Relaxed structures: amorphous Hf78Y15Zr7 oxide

A learned potential made each cell by melting and quenching, and DFT then relaxed it at 0 K.

A cell of the glass, with its volume free (Hf27O67Y6Zr2), relaxed in r2SCAN+rVV10:
102
Lattice="10.9444 0 0 0 10.9444 0 0 0 10.9444" pbc="T T T"
Hf 8.397 10.682 0.053
O 7.564 8.83 0.228
O 0.003 3.398 0.282
O 6.856 1.009 0.412
O 0.349 7.209 0.42
Hf 5.595 8.373 0.432
O 9.764 1.107 0.458
O 8.025 3.882 0.529
O 5.289 3.963 0.51
Hf 0.702 5.232 0.55
O 4.012 7.035 0.46
Hf 2.861 0.32 0.723
O 4.516 1.586 1.198
O 4.828 9.97 1.322
Hf 6.842 5.31 1.377
O 8.538 6.653 1.431
Hf 1.038 8.7 1.502
O 2.66 4.834 1.558
Y 9.359 2.725 1.811
O 2.167 1.884 1.853
O 5.933 7.089 1.949
Hf 6.049 0.477 2.313
Zr 3.857 3.202 2.282
O 7.862 10.441 2.378
Hf 3.947 6.432 2.483
O 1.87 10.397 2.517
O 0.003 5.381 2.603
O 2.382 7.799 2.579
O 10.376 8.384 2.775
O 5.201 4.774 2.866
O 7.955 4.935 3.171
Hf 9.243 6.499 3.252
O 8.06 2.008 3.536
O 5.332 2.115 3.48
O 10.848 2.838 3.523
O 10.357 0.341 3.617
Hf 1.328 1.219 3.643
Hf 9.215 9.628 3.704
O 5.252 10.372 3.889
O 2.585 2.948 4.012
O 8.035 8 4.041
Hf 1.189 4.435 4.077
Y 3.141 9.27 4.106
O 2.798 5.631 4.169
O 4.547 7.537 4.166
Y 6.685 3.67 4.463
Hf 9.496 1.804 4.983
O 2.543 0.264 5.05
O 10.153 6.414 5.145
Y 6.197 8.697 5.152
Y 4.655 1.09 5.368
O 10.02 9.251 5.622
O 0.446 1.535 5.683
O 8.73 3.522 5.722
O 5.212 4.754 5.701
Hf 3.898 6.293 5.803
O 2.319 7.925 5.756
O 0.637 4.265 5.946
O 8.553 0.566 6.344
Zr 0.415 7.791 6.267
O 6.23 2.374 6.364
O 4.932 10.182 6.495
Hf 9.662 5.045 6.643
O 5.334 7.386 6.672
O 3.503 2.158 6.86
O 7.488 8.685 6.855
Hf 1.776 1.124 7.082
O 3.095 5.07 7.222
Hf 4.931 3.719 7.482
O 0.255 6.262 7.523
Hf 9.081 9.606 7.545
O 8.017 5.556 7.698
Hf 7.528 1.559 7.879
Hf 1.338 4.567 7.985
O 0.03 8.79 7.998
O 2.481 10.336 8.051
Hf 6.699 7.12 8.227
O 10.883 0.431 8.288
O 10.195 4.017 8.301
O 1.376 2.593 8.419
O 5.329 5.547 8.437
Hf 4.531 10.205 8.428
O 5.862 0.784 8.594
O 6.574 3.235 8.827
O 8.603 7.976 8.837
O 8.232 10.777 8.97
O 8.8 2.345 9.232
O 3.993 3.224 9.257
O 5.405 8.581 9.286
Hf 0.905 9.958 9.418
Hf 8.371 4.42 9.517
Hf 10.779 2.051 9.711
O 1.819 5.231 9.818
O 3.983 0.486 9.996
Y 4.004 5.265 10.128
Hf 5.329 2.099 10.248
O 9.836 5.598 10.283
O 7.101 6.169 10.278
O 1.279 0.753 10.474
Hf 9.226 7.5 10.672
O 10.245 9.436 10.783
O 2.2 9.375 10.918

A cell of the glass, with its volume free (Hf27O66Y4Zr3), relaxed in r2SCAN+rVV10:
100
Lattice="11.0484 0 0 0 11.0484 0 0 0 11.0484" pbc="T T T"
O 1.114 3.15 0.094
O 3.508 1.78 0.153
O 2.314 6.374 0.202
Hf 2.572 8.493 0.32
Hf 7.787 5.416 0.369
Hf 4.656 11.03 0.44
Zr 1.745 0.892 0.533
O 9.098 10.504 0.624
Y 6.759 8.506 0.763
Hf 2.462 4.512 0.879
O 0.979 9.925 0.893
O 10.766 7.421 1.014
O 4.47 8.878 1.074
O 4.425 4.138 1.249
O 6.378 6.489 1.331
Hf 10.323 3.338 1.401
O 6.262 10.576 1.702
Hf 10.391 9.248 1.752
O 0.57 4.822 1.904
O 0.496 1.628 1.96
O 8.524 1.878 1.962
O 8.481 4.445 2.006
O 3.263 11.015 1.989
O 2.291 8.194 2.314
Hf 8.04 0.056 2.418
O 8.338 8.812 2.404
O 2.847 5.538 2.696
Zr 1.076 6.59 2.706
Y 5.067 5.636 2.865
Hf 3.741 9.387 3.188
O 9.969 10.723 3.27
Hf 8.07 3.129 3.516
O 10.151 3.101 3.53
O 10.776 8.179 3.553
Hf 11.001 1.293 3.842
O 6.138 3.775 3.766
O 4.804 7.831 3.87
O 7.416 1.055 4.139
O 7.243 6.608 4.144
Hf 8.755 7.898 4.236
O 4.616 10.681 4.647
O 1.435 6.689 4.706
O 2.341 9.357 4.766
O 1.617 1.129 4.941
O 7.167 9.105 5.024
O 4.743 5.605 5.145
O 9.634 6.321 5.262
Hf 6.477 10.989 5.547
O 10.013 1.552 5.623
O 8.1 3.627 5.55
Hf 6.02 7.358 5.561
Hf 0.654 8.465 5.595
Hf 5.912 3.922 5.733
Hf 3.024 6.464 5.884
O 9.691 8.835 5.913
O 4.119 3.186 6.103
Hf 3.105 10.816 6.084
O 4.315 7.786 6.598
O 6.523 1.926 6.656
O 6.754 5.626 6.686
O 0.829 10.336 6.666
Zr 0.678 1.444 6.814
Hf 8.749 5.468 6.776
Hf 8.583 2.054 6.998
O 7.956 10.865 6.973
O 1.584 7.509 7.112
O 5.159 10.781 7.165
O 3.036 5.293 7.445
O 2.639 1.213 7.479
O 1.14 3.267 7.544
O 6.662 8.313 7.513
Hf 8.603 8.987 7.565
O 3.063 9.664 7.699
Hf 3.175 3.231 7.794
O 9.17 3.845 7.848
O 9.233 6.989 8.095
O 10.227 1.448 8.157
Hf 4.799 8.917 8.301
Hf 6.069 0.917 8.665
O 4.87 2.53 8.661
Y 1.217 9.895 8.815
O 7.929 1.394 8.956
O 9.768 9.676 9.018
O 0.477 5.622 9.075
Hf 2.323 6.321 9.088
Y 10.829 3.548 9.303
O 3.785 7.73 9.565
O 3.237 4.352 9.799
O 1.076 8.004 9.812
O 5.754 10.087 9.756
O 0.555 0.603 9.977
Hf 9.527 0.573 9.975
Hf 10.256 6.912 10.052
O 6.644 4.308 10.331
O 2.964 10.321 10.395
Hf 5.001 3.244 10.598
O 5.927 1.421 10.706
O 8.287 7.295 10.68
O 9.674 2.359 10.793
O 9.749 5.052 10.788

A cell of the glass, with its volume free (Hf27O67Y6Zr2), relaxed in r2SCAN+rVV10:
102
Lattice="10.9373 0 0 0 10.9373 0 0 0 10.9373" pbc="T T T"
O 5.566 2.875 0.119
Zr 2.117 8.198 0.074
O 9.527 8.075 0.33
O 9.49 0.077 0.633
Hf 1.58 3.323 0.649
O 1.64 10.176 0.609
O 3.21 2.067 0.693
Hf 4.677 6.301 0.776
O 5.734 7.976 0.766
O 8.508 3.11 0.966
O 0.712 6.952 0.961
O 4.191 10.156 1.186
O 3.22 4.796 1.406
O 10.816 2.31 1.466
O 5.969 4.767 1.643
O 8.79 5.705 1.768
O 3.128 7.571 1.814
O 0.725 4.564 2.042
Hf 2.921 0.491 2.108
Hf 4.448 3.275 2.267
Hf 9.765 3.947 2.332
Hf 10.173 0.499 2.491
Y 9.761 7.712 2.466
Hf 1.848 6.115 2.558
O 4.789 1.363 2.749
Y 5.014 8.892 2.715
O 2.5 2.701 2.905
O 1.114 0.533 3.055
Hf 7.071 5.692 3.137
O 5.236 6.731 3.116
O 8.05 3.973 3.473
O 9.604 9.716 3.457
O 0.222 6.607 3.629
O 8.823 1.202 3.8
O 8.14 7.244 3.841
O 6.46 10.063 3.916
O 3.446 10.376 3.911
O 4.71 4.161 4.058
O 10.57 3.273 4.188
O 2.563 5.885 4.436
Hf 5.242 0.606 4.609
Hf 1.491 2.417 4.66
O 6.382 2.284 4.797
Hf 4.496 6.1 4.998
Hf 8.427 2.904 5.095
O 6.603 5.636 5.122
Hf 8.469 10.409 5.08
O 3.598 1.975 5.419
O 0.743 0.789 5.526
Y 0.511 5.566 5.565
Hf 8.195 6.763 5.841
Hf 2.408 10.484 5.925
O 9.18 4.773 5.958
O 4.575 7.839 6.029
O 6.781 0.195 6.14
Hf 5.091 3.306 6.072
O 10.147 7.266 6.116
O 7.601 8.686 6.133
O 8.937 1.283 6.322
O 1.305 3.526 6.334
O 4.334 10.544 6.315
O 9.962 9.934 6.536
O 4.399 5.047 6.707
O 1.8 8.763 6.694
O 7.325 3.283 6.818
Zr 5.837 9.339 6.917
Hf 10.619 0.758 7.414
O 1.779 5.842 7.425
O 1.8 0.513 7.648
Hf 10.887 8.375 7.576
O 7.511 6.156 7.672
Hf 7.228 1.363 7.851
O 5.261 2.388 7.939
Hf 8.672 4.451 8.004
Y 3.312 7.222 8.021
O 10.291 2.814 8.137
Hf 1.074 4.148 8.318
O 10.411 5.476 8.259
O 5.524 8.055 8.541
O 6.155 10.744 8.481
O 9.236 7.921 8.795
O 8.86 0.549 8.869
O 0.057 10.127 8.923
O 7.783 3.014 9.304
Hf 7.186 7.197 9.412
O 0.875 7.585 9.354
O 3.006 9.161 9.38
O 2.686 3.754 9.53
Hf 1.935 0.049 9.637
O 3.847 0.611 9.614
Hf 4.229 2.5 9.674
O 8.479 5.508 9.957
O 0.977 1.772 10.105
O 7.332 9.146 10.079
Hf 9.197 9.678 10.077
O 5.954 5.726 10.173
Hf 10.378 6.428 10.225
O 3.413 6.758 10.234
Y 5.157 9.742 10.187
Y 9.715 2.071 10.37
O 0.272 4.451 10.396
Hf 7.137 4.157 10.935

A cell of the glass, with its volume free (Hf27O66Y4Zr3), relaxed in r2SCAN+rVV10:
100
Lattice="10.869 0 0 0 10.869 0 0 0 10.869" pbc="T T T"
Hf 6.897 7.027 0.111
O 6.439 10.442 0.134
O 4.21 0.676 0.234
O 0.42 7.281 0.186
O 3.516 5.697 0.329
O 6.68 2.791 0.354
Hf 10.245 5.472 0.505
O 8.509 8.356 0.461
Hf 4.835 4.256 0.669
O 2.648 9.128 0.715
O 8.755 0.536 0.775
Hf 4.671 9.399 0.767
O 2.945 2.86 1.055
O 1.073 4.79 1.368
O 5.953 5.848 1.54
Hf 10.292 8.505 1.539
O 10.62 2.135 1.593
O 6.33 8.42 1.643
Y 2.162 6.788 1.684
O 8.942 4.509 1.785
Hf 7.58 10.09 1.823
Y 8.367 2.445 1.981
Hf 4.049 1.505 2.209
O 10.093 6.633 2.239
Hf 1.284 3.107 2.335
O 3.916 7.991 2.415
O 5.071 3.301 2.468
O 4.621 10.423 2.589
O 6.922 0.929 2.727
O 2.264 0.814 2.778
O 1.043 8.679 2.936
O 9.227 9.474 2.93
Hf 2.748 9.76 3.15
Hf 5.701 7.245 3.297
O 7.743 6.891 3.593
Hf 9.156 5.321 3.677
O 2.61 3.471 3.875
O 0.105 4.201 3.902
O 6.906 9.43 3.897
O 8.252 3.341 4.032
O 1.919 6.49 3.982
O 4.554 1.46 4.339
O 5.23 5.528 4.307
Zr 4.639 3.619 4.467
Hf 6.259 0.344 4.58
Hf 8.571 8.431 4.655
O 10.127 7.038 4.8
O 4.715 7.913 4.91
Hf 0.941 8.109 5.029
Zr 1.56 4.884 5.144
O 2.329 9.706 5.106
O 7.818 1.033 5.64
O 8.361 5.218 5.635
O 10.117 9.576 5.655
O 5.917 3.105 6.012
Hf 7.977 3.207 5.987
O 3.507 4.521 5.951
Hf 4.316 6.481 6.14
O 5.432 10.207 6.091
O 7.388 7.97 6.247
O 1.925 6.946 6.421
Y 3.536 0.091 6.757
Zr 9.39 0.27 6.836
O 9.741 2.341 6.764
O 0.563 4.774 6.94
O 5.861 5.527 7.164
Hf 7.857 6.28 7.315
O 3.5 2.097 7.582
O 4.559 7.812 7.687
Hf 6.168 9.122 7.674
Hf 4.781 3.659 7.798
O 7.97 10.097 7.794
O 8.451 4.32 7.942
O 9.656 6.937 7.909
Hf 0.797 6.654 8.199
Hf 10.492 3.592 8.29
O 3.42 5.08 8.297
O 0.43 8.697 8.353
O 6.582 2.593 8.534
O 5.255 10.715 8.581
O 10.07 0.333 8.716
O 2.561 10.711 8.663
O 7.23 7.683 8.875
O 0.956 2.468 9.218
Y 9.243 8.862 9.18
O 2.339 7.513 9.344
Hf 4.049 6.568 9.372
O 0.173 5.172 9.47
Hf 2.707 1.683 9.674
O 4.429 2.909 9.814
Hf 7.606 3.92 9.782
Hf 5.867 1.188 9.93
O 5.859 5.199 9.89
Hf 1.558 9.455 9.875
O 9.365 2.955 10.083
O 5.164 7.97 10.336
O 8.401 5.727 10.392
Hf 10.432 1.095 10.623
O 1.498 0.568 10.823
O 10.629 9.778 10.829

A cell of the glass, with its volume free (Hf27O67Y6Zr2), relaxed in r2SCAN+rVV10:
102
Lattice="10.8625 0 0 0 10.8625 0 0 0 10.8625" pbc="T T T"
O 6.956 1.22 0.045
Hf 8.996 1.681 0.071
Hf 6.651 7.997 0.304
Hf 1.458 3.617 0.366
O 4.404 7.304 0.435
Hf 0.996 10.68 0.435
O 2.029 5.667 0.466
O 3.1 0.626 0.581
O 9.887 10.815 0.825
Hf 4.054 5.291 0.861
Y 9.108 5.394 0.883
O 8.633 7.666 0.891
O 5.361 9.56 0.905
Hf 1.111 7.464 0.998
O 2.545 9.201 1.01
O 3.334 3.408 1.101
O 5.994 4.568 1.149
O 0.123 3.976 1.757
Y 6.721 0.213 1.993
O 5 1.544 1.963
O 10.652 6.428 2.026
O 8.808 1.682 2.175
O 1.195 0.722 2.389
O 6.356 7.471 2.393
Hf 4.26 8.105 2.406
O 0.076 8.979 2.463
Hf 3.332 0.519 2.632
O 2.226 7.446 2.634
O 4.314 5.951 2.782
O 8.285 5.385 2.925
Hf 10.111 0.028 2.993
Hf 6.286 5.402 3.065
Y 8.992 7.717 3.101
O 8.297 9.875 3.138
O 4.79 9.974 3.27
Zr 0.485 5.091 3.63
O 6.848 1.116 3.987
Y 8.556 2.871 3.966
O 3.457 1.818 4.223
O 6.436 3.7 4.208
Hf 1.328 8.553 4.183
O 2.627 10.205 4.218
O 10.489 3.654 4.525
O 2.273 5.102 4.503
O 10.705 6.974 4.47
O 3.55 7.911 4.5
O 0.216 10.156 4.665
O 9.346 0.936 4.873
Hf 5.306 2.056 4.912
O 5.698 5.95 5.112
Hf 7.531 10.35 5.084
O 6.206 8.853 5.162
O 8.58 8.436 5.35
Y 1.653 0.966 5.445
Zr 3.687 6.116 5.412
Hf 4.294 9.584 5.478
O 8.121 5.891 5.757
O 5.476 0.353 5.959
O 7.881 2.643 6.182
O 1.285 8.136 6.22
O 5.05 3.391 6.45
Hf 6.931 4.417 6.39
Hf 6.923 7.386 6.41
Hf 10.071 7.487 6.442
O 2.876 10.376 6.729
O 4.669 7.837 6.795
Hf 9.285 1.318 6.984
O 10.694 5.743 7.041
O 7.942 10.627 7.004
O 2.441 2.49 7.102
O 0.398 0.478 7.257
O 3.32 5.542 7.357
O 10.436 2.829 7.655
O 6.069 5.783 7.787
O 8.344 7.554 7.87
Hf 1.504 9.425 7.861
O 10.47 8.773 8.027
Hf 3.816 3.665 8.068
O 8.057 4.329 8.135
Hf 10.066 4.674 8.464
Hf 1.2 1.929 8.607
Hf 4.397 6.953 8.607
Y 6.845 10.838 8.935
O 8.817 1.116 8.995
O 2.847 8.293 8.984
O 5.508 2.93 9.171
O 0.909 4.02 9.35
O 5.501 8.541 9.32
O 1.812 10.794 9.391
O 4.75 0.351 9.502
O 2.944 2.607 9.634
Hf 6.737 4.502 9.644
Hf 9.375 8.105 9.643
O 4.467 5.144 9.685
O 10.065 6.199 9.899
O 7.832 9.342 10.125
O 7.163 6.291 10.294
Hf 3.873 9.618 10.295
O 8.517 3.66 10.543
O 0.299 8.788 10.528
O 0.39 1.826 10.619
Hf 4.585 1.922 10.824

A cell of the glass, with its volume free (Hf27O67Y6Zr2), relaxed in r2SCAN+rVV10:
102
Lattice="10.9834 0 0 0 10.9834 0 0 0 10.9834" pbc="T T T"
O 9.105 0.232 0.262
O 7.034 2.229 0.328
O 1.71 0.477 0.446
O 0.447 8.467 0.354
Hf 3.769 0.307 0.472
O 0.409 5.637 0.552
Hf 6.737 9.401 0.581
Hf 9.911 7.125 0.697
Hf 0.046 10.461 0.935
O 6.005 4.817 0.972
O 8.366 5.784 0.985
O 3.751 6.594 1.113
O 8.591 8.671 1.074
O 9.348 3.049 1.182
Hf 5.146 2.992 1.463
Hf 8.192 1.274 1.822
O 4.173 9.899 1.957
O 1.051 3.517 2.117
Y 2.102 5.498 2.09
O 6.307 7.892 2.132
O 4 1.477 2.296
O 7.296 10.506 2.263
O 10.374 0.955 2.37
O 3.747 4.026 2.487
Hf 4.165 7.925 2.567
O 6.619 2.446 2.69
O 0.444 9.702 2.718
O 9.86 7.36 2.762
Hf 10.238 3.113 3.016
Y 6.9 5.582 2.954
O 2.156 7.473 3.112
Hf 8.123 8.619 3.188
Hf 2.394 2.659 3.488
O 2.179 0.6 3.691
O 8.909 4.533 3.688
O 8.721 1.868 3.796
O 4.854 6.498 3.841
Zr 0.396 8.036 3.914
Hf 4.096 10.943 3.884
Hf 0.183 0.227 4.229
O 0.537 2.334 4.386
O 2.166 4.938 4.35
O 4.22 8.945 4.425
O 9.503 9.576 4.4
O 5.987 4.175 4.497
O 7.677 6.957 4.475
Hf 7.011 2.413 4.732
O 6.936 9.448 4.672
O 5.469 1.087 4.857
Hf 4.145 4.885 5.036
O 3.619 2.816 5.077
O 1.06 9.497 5.141
O 10.665 6.56 5.263
Hf 9.051 5.404 5.522
Hf 5.698 7.972 5.594
O 3.378 10.923 5.85
O 10.129 0.624 5.981
Hf 8.367 10.175 6.003
O 7.736 1.06 6.161
O 7.836 3.634 6.304
O 5.305 6.121 6.302
O 10.336 4.018 6.409
Y 1.161 5.399 6.505
Hf 2.492 9.155 6.492
Hf 4.258 1.536 6.627
O 3.166 4.678 6.864
Hf 9.394 2.234 7.014
O 8.255 6.273 7.14
O 4.353 8.558 7.056
O 6.949 8.822 7.072
O 1.568 7.488 7.235
Y 6.472 4.935 7.682
O 9.372 9.48 7.749
O 2.629 1.873 7.786
O 5.013 3.069 7.871
O 1.568 10.114 7.877
O 5.472 0.568 7.951
O 10.592 1.526 8.531
Hf 8.142 7.782 8.454
O 8.037 1.528 8.664
Hf 3.081 3.77 8.667
O 1.272 4.879 8.723
Y 5.253 9.579 8.764
Y 0.577 8.407 9.019
Hf 1.546 0.763 9.169
O 6.684 6.648 9.275
Hf 9.149 10.965 9.268
Hf 6.104 1.903 9.398
O 6.705 3.859 9.503
O 9.448 4.13 9.572
O 4.123 5.221 9.568
O 9.724 7.313 9.595
O 7.559 9.49 9.641
O 3.33 10.638 9.627
O 0.034 10.395 9.807
O 1.77 2.729 10.032
Zr 0.292 4.079 10.257
O 5.743 0.034 10.728
O 4.393 2.247 10.683
Hf 5.23 6.28 10.715
O 5.219 8.341 10.669
Hf 8.042 4.082 10.966
